Relaxed crystal structures

Sr3TeO6 (P21/c), relaxed in r2SCAN+rVV10:
{"group": "P2_1/c", "cell": {"a": 5.847, "b": 6.032, "c": 10.185, "beta": 124.87}, "sites": [["Sr", "2a", 0, 0, 0], ["Sr", "4e", 0.2609, 0.0473, 0.748], ["Te", "2d", 0.5, 0, 0.5], ["O", "4e", 0.1844, 0.0413, 0.281], ["O", "4e", 0.2766, 0.6779, 0.0438], ["O", "4e", 0.3889, 0.2363, 0.0595]]}

Ca3WO6 (P21/c), relaxed in r2SCAN+rVV10:
{"group": "P2_1/c", "cell": {"a": 5.508, "b": 5.799, "c": 9.651, "beta": 124.46}, "sites": [["Ca", "2a", 0, 0, 0], ["Ca", "4e", 0.2268, 0.0595, 0.7436], ["W", "2d", 0.5, 0, 0.5], ["O", "4e", 0.1645, 0.1753, 0.4491], ["O", "4e", 0.2615, 0.7241, 0.4282], ["O", "4e", 0.3911, 0.0541, 0.2747]]}

Mg3WO6 (P21/c), relaxed in r2SCAN+rVV10:
{"group": "P2_1/c", "cell": {"a": 5.078, "b": 5.292, "c": 9.058, "beta": 123.83}, "sites": [["Mg", "2a", 0, 0, 0], ["Mg", "4e", 0.2286, 0.0545, 0.7375], ["W", "2d", 0.5, 0, 0.5], ["O", "4e", 0.1303, 0.1769, 0.4443], ["O", "4e", 0.2507, 0.6973, 0.4178], ["O", "4e", 0.3928, 0.0727, 0.2629]]}

Sr3WO6 (P21/c), relaxed in r2SCAN+rVV10:
{"group": "P2_1/c", "cell": {"a": 5.803, "b": 6.05, "c": 10.142, "beta": 124.9}, "sites": [["Sr", "2a", 0, 0, 0], ["Sr", "4e", 0.2318, 0.0525, 0.7459], ["W", "2d", 0.5, 0, 0.5], ["O", "4e", 0.1845, 0.173, 0.4547], ["O", "4e", 0.2705, 0.7359, 0.4362], ["O", "4e", 0.3845, 0.0459, 0.2821]]}

Ba3WO6 (Fm-3m), relaxed in r2SCAN+rVV10:
{"group": "Fm-3m", "cell": {"a": 8.818}, "sites": [["Ba", "4a", 0, 0, 0], ["Ba", "8c", 0.25, 0.25, 0.25], ["W", "4b", 0.5, 0.5, 0.5], ["O", "24e", 0.2826, 0, 0]]}

LaB3O6 (C2/c), relaxed in r2SCAN+rVV10:
{"group": "C2/c", "cell": {"a": 9.885, "b": 8.157, "c": 6.47, "beta": 126.79}, "sites": [["La", "4e", 0, 0.1978, 0.25], ["B", "4e", 0, 0.7792, 0.25], ["B", "8f", 0.2255, 0.4308, 0.0799], ["O", "8f", 0.1028, 0.3114, 0.9898], ["O", "8f", 0.1066, 0.1129, 0.7158], ["O", "8f", 0.1997, 0.4158, 0.4945]]}

YBi3O6 (R-3), relaxed in r2SCAN+rVV10:
{"group": "R-3", "cell": {"a": 10.285, "c": 11.068}, "sites": [["Y", "3a", 0, 0, 0], ["Y", "3b", 0, 0, 0.5], ["Bi", "18f", 0.0473, 0.258, 0.2066], ["O", "18f", 0.0234, 0.1767, 0.8659], ["O", "18f", 0.0469, 0.2042, 0.3916]]}

Mg3TeO6 (R-3), relaxed in r2SCAN+rVV10:
{"group": "R-3", "cell": {"a": 8.579, "c": 10.29}, "sites": [["Mg", "18f", 0.0405, 0.2655, 0.2109], ["Te", "3a", 0, 0, 0], ["Te", "3b", 0, 0, 0.5], ["O", "18f", 0.0249, 0.186, 0.8842], ["O", "18f", 0.0281, 0.2017, 0.4004]]}

Cd3TeO6 (P21/c), relaxed in r2SCAN+rVV10:
{"group": "P2_1/c", "cell": {"a": 5.488, "b": 5.648, "c": 9.705, "beta": 124.42}, "sites": [["Cd", "2a", 0, 0, 0], ["Cd", "4e", 0.2294, 0.0485, 0.7426], ["Te", "2d", 0.5, 0, 0.5], ["O", "4e", 0.1594, 0.1766, 0.4484], ["O", "4e", 0.2541, 0.7199, 0.42], ["O", "4e", 0.3976, 0.0712, 0.2769]]}

Sr2CaTeO6 (P21/c), relaxed in r2SCAN+rVV10:
{"group": "P2_1/c", "cell": {"a": 5.779, "b": 5.832, "c": 10.041, "beta": 125.35}, "sites": [["Ca", "2a", 0, 0, 0], ["Sr", "4e", 0.2421, 0.0355, 0.7499], ["Te", "2d", 0.5, 0, 0.5], ["O", "4e", 0.1969, 0.1933, 0.462], ["O", "4e", 0.2683, 0.7336, 0.4572], ["O", "4e", 0.3478, 0.0214, 0.2717]]}
